Relaxed structures: Fm-3m NbN(100) on P212121 KAs(001)

9 cells of NbN(100) on 2 of KAs(001), with [01-1] along [110]; the film is strained by +0.4% and −3.1% in the plane and +0.8% along its normal. The learned potential PET-MAD placed the film on the substrate, for up to three pairs of terminations. DFT then relaxed up to 6 Å on each side of the interface, with the rest of the substrate held and the rest of the film rigid, and the same atoms of each slab alone.

The interface (32 As, 32 K, 54 N and 54 Nb atoms), relaxed in r2SCAN+rVV10:
172
Lattice="6.4013 6.6334 0 -6.4013 6.6334 0 0 0 50.4" pbc="T T F"
K -2.206 2.47 7.266
K -2.206 9.103 7.266
As 1.051 2.151 8.345
As 1.051 8.785 8.345
K -0.416 5.923 8.741
K -0.416 12.556 8.741
As -3.738 7.055 9.19
As 2.663 7.055 9.19
As -0.565 2.9 10.06
As -0.565 9.533 10.06
K -3.788 4.042 10.575
K 2.613 4.042 10.575
As -2.114 7.803 10.938
As 4.288 7.802 10.938
K -5.294 7.62 12.098
K 1.107 7.62 12.098
K -1.087 4.332 12.944
K -1.087 10.965 12.944
As -4.292 4.491 14.107
As 2.109 4.491 14.107
K -2.58 7.353 14.461
K 3.821 7.353 14.461
As -5.807 6.214 15.044
As 0.594 6.214 15.044
As -2.607 3.736 15.799
As -2.607 10.369 15.799
K 0.62 2.598 16.383
K 0.62 9.231 16.383
As -1.091 5.459 16.736
As -1.092 12.092 16.736
K -4.287 5.618 17.899
K 2.114 5.618 17.899
K -2.114 2.302 18.72
K -2.114 8.935 18.72
As 1.092 2.142 19.883
As 1.091 8.776 19.883
K -0.62 5.914 20.236
K -0.62 12.548 20.236
As -3.795 7.053 20.82
As 2.607 7.053 20.82
As -0.594 2.897 21.574
As -0.594 9.531 21.574
K -3.821 4.036 22.158
K 2.581 4.036 22.158
As -2.109 7.808 22.512
As 4.292 7.808 22.512
K -5.315 7.648 23.674
K 1.087 7.648 23.674
K -1.1 10.691 24.637
K -1.164 3.922 24.668
As 2.164 4.16 25.701
K -2.475 7.217 25.764
As 2.139 10.983 25.912
K 3.809 7.276 25.999
As 0.578 6.02 26.273
As 0.433 12.641 26.659
As -2.731 10.076 27.569
As -2.627 3.772 27.73
K 0.446 2.515 28.212
As -0.817 5.492 28.212
K 0.394 9.111 28.173
As -1.184 11.901 28.389
K -3.681 6.641 28.734
K 2.27 6.085 28.804
N 1.133 2.57 31.224
N 3.246 4.857 31.248
N -0.98 9.212 31.206
N -3.132 7.001 31.34
N 1.147 6.991 31.274
N 5.423 7.008 31.27
N 3.271 9.152 31.297
N 1.18 11.446 31.254
N -1.021 4.779 31.399
Nb -0.954 11.435 31.457
Nb -3.122 4.655 31.619
Nb 1.084 4.747 31.64
Nb -1.012 7.027 31.598
Nb 1.134 9.222 31.64
Nb -3.107 9.335 31.563
Nb -1.003 2.539 31.659
Nb -5.261 7.024 31.661
Nb 3.307 6.998 31.663
Nb 3.283 4.838 33.549
Nb -1.002 9.259 33.528
Nb 1.141 2.636 33.575
Nb -0.988 4.902 33.627
Nb 5.397 7.047 33.578
Nb -3.122 7.066 33.572
Nb 1.148 7.055 33.57
Nb 3.277 9.311 33.604
Nb 1.121 11.501 33.56
N -3.129 9.268 33.736
N -1.001 11.465 33.723
N -0.991 2.666 33.795
N -3.133 4.878 33.778
N 1.152 4.851 33.788
N -5.264 7.075 33.782
N -0.988 7.088 33.779
N 3.271 7.076 33.781
N 1.133 9.284 33.767
N 1.147 2.582 35.825
N 3.279 4.795 35.818
N -3.127 7.002 35.84
N 1.139 7 35.834
N 5.407 6.995 35.837
N -0.998 9.216 35.804
N 1.135 11.428 35.824
N -0.995 4.792 35.871
N 3.269 9.219 35.851
Nb -0.99 2.536 36.116
Nb -3.137 4.758 36.123
Nb 1.147 4.754 36.119
Nb -5.261 6.969 36.12
Nb -0.994 6.977 36.115
Nb 3.273 6.967 36.117
Nb -3.123 9.185 36.114
Nb 1.129 9.177 36.116
Nb -0.994 11.388 36.111
N -0.993 2.997 38.179
Nb 1.141 2.997 38.179
N -3.127 5.208 38.179
Nb -0.993 5.208 38.179
N 1.141 5.208 38.179
Nb 3.274 5.208 38.179
N -5.261 7.419 38.179
Nb -3.127 7.419 38.179
N -0.993 7.419 38.179
Nb 1.141 7.419 38.179
N 3.274 7.419 38.179
Nb 5.408 7.419 38.179
N -3.127 9.63 38.179
Nb -0.993 9.63 38.179
N 1.141 9.63 38.179
Nb 3.274 9.63 38.179
N -0.993 11.841 38.179
Nb 1.141 11.841 38.179
N 1.143 3.002 40.348
N -0.991 5.213 40.348
N 3.276 5.213 40.348
N -3.125 7.424 40.348
N 1.143 7.424 40.348
N 5.41 7.424 40.348
N -0.991 9.635 40.348
N 3.276 9.635 40.348
N 1.143 11.846 40.348
Nb -0.991 3.002 40.553
Nb -3.124 5.213 40.553
Nb 1.143 5.213 40.553
Nb -5.258 7.424 40.553
Nb -0.991 7.424 40.553
Nb 3.277 7.424 40.553
Nb -3.124 9.635 40.553
Nb 1.143 9.635 40.553
Nb -0.99 11.846 40.553
Nb 1.149 2.996 42.479
Nb -0.984 5.207 42.479
Nb 3.283 5.207 42.479
Nb -3.118 7.418 42.479
Nb 1.149 7.418 42.479
Nb 5.417 7.418 42.479
Nb -0.985 9.63 42.479
Nb 3.283 9.63 42.479
Nb 1.149 11.841 42.479
N -0.984 2.998 42.77
N -3.117 5.209 42.77
N 1.15 5.209 42.77
N -5.251 7.42 42.77
N -0.984 7.42 42.77
N 3.284 7.42 42.77
N -3.117 9.632 42.77
N 1.15 9.632 42.77
N -0.984 11.843 42.77

The strained slab of Fm-3m NbN(100) alone (54 N and 54 Nb atoms), relaxed in r2SCAN+rVV10:
108
Lattice="6.4013 6.6334 0 -6.4013 6.6334 0 0 0 25.6" pbc="T T F"
N 1.207 2.545 7.036
N -0.922 4.721 7.044
N 3.351 4.759 7.035
N 5.48 6.932 7.045
N -3.05 6.97 7.037
N 1.207 6.967 7.034
N -0.922 9.143 7.045
N 3.351 9.18 7.036
N 1.208 11.389 7.037
Nb -0.922 2.483 7.398
Nb -3.054 4.767 7.39
Nb 1.211 4.765 7.389
Nb -0.922 6.905 7.398
Nb -5.19 6.976 7.39
Nb 3.348 6.978 7.389
Nb -3.054 9.191 7.39
Nb 1.211 9.184 7.389
Nb -0.921 11.328 7.398
Nb -0.922 4.935 9.337
Nb 5.479 7.147 9.338
Nb -0.922 9.358 9.338
Nb 1.204 2.465 9.357
Nb 3.357 4.665 9.356
Nb -3.044 6.876 9.357
Nb 1.204 6.888 9.356
Nb 3.357 9.088 9.356
Nb 1.203 11.31 9.358
N -0.921 2.713 9.508
N -3.05 4.669 9.508
N 1.208 4.681 9.507
N -5.193 6.891 9.508
N 3.351 6.881 9.507
N -0.921 7.135 9.508
N -3.05 9.091 9.508
N 1.208 9.103 9.508
N -0.922 11.557 9.508
N 1.225 2.444 11.61
N 3.337 4.654 11.608
N -0.92 4.914 11.589
N -3.065 6.865 11.609
N 1.225 6.866 11.609
N 5.481 7.125 11.589
N 3.337 9.076 11.609
N -0.92 9.336 11.589
N 1.225 11.289 11.61
Nb -0.921 2.721 11.785
Nb -3.008 4.63 11.807
Nb 1.169 4.632 11.807
Nb -5.232 6.843 11.807
Nb 3.393 6.841 11.807
Nb -0.92 7.143 11.785
Nb -3.009 9.052 11.807
Nb 1.169 9.053 11.807
Nb -0.921 11.566 11.785
N -0.919 2.591 13.909
Nb 1.214 2.591 13.909
N -3.053 4.802 13.909
Nb -0.919 4.802 13.909
N 1.214 4.802 13.909
Nb 3.348 4.802 13.909
N -5.187 7.013 13.909
Nb -3.053 7.013 13.909
N -0.919 7.013 13.909
Nb 1.214 7.013 13.909
N 3.348 7.013 13.909
Nb 5.482 7.013 13.909
N -3.053 9.224 13.909
Nb -0.919 9.224 13.909
N 1.214 9.224 13.909
Nb 3.348 9.224 13.909
N -0.919 11.435 13.909
Nb 1.215 11.435 13.909
N 1.216 2.596 16.078
N -0.917 4.807 16.078
N 3.35 4.807 16.078
N -3.051 7.018 16.078
N 1.216 7.018 16.078
N 5.484 7.018 16.078
N -0.917 9.229 16.078
N 3.35 9.229 16.078
N 1.217 11.44 16.078
Nb -0.917 2.596 16.283
Nb -3.05 4.807 16.283
Nb 1.217 4.807 16.283
Nb -5.184 7.018 16.283
Nb -0.917 7.018 16.283
Nb 3.351 7.018 16.283
Nb -3.05 9.229 16.283
Nb 1.217 9.229 16.283
Nb -0.917 11.44 16.283
Nb 1.223 2.59 18.21
Nb -0.911 4.801 18.21
Nb 3.357 4.801 18.21
Nb -3.044 7.012 18.21
Nb 1.223 7.012 18.21
Nb 5.491 7.012 18.21
Nb -0.911 9.223 18.21
Nb 3.357 9.223 18.21
Nb 1.223 11.435 18.21
N -0.91 2.592 18.501
N -3.044 4.803 18.501
N 1.224 4.803 18.501
N -5.177 7.014 18.501
N -0.91 7.014 18.501
N 3.358 7.014 18.501
N -3.044 9.226 18.501
N 1.224 9.225 18.501
N -0.91 11.437 18.501
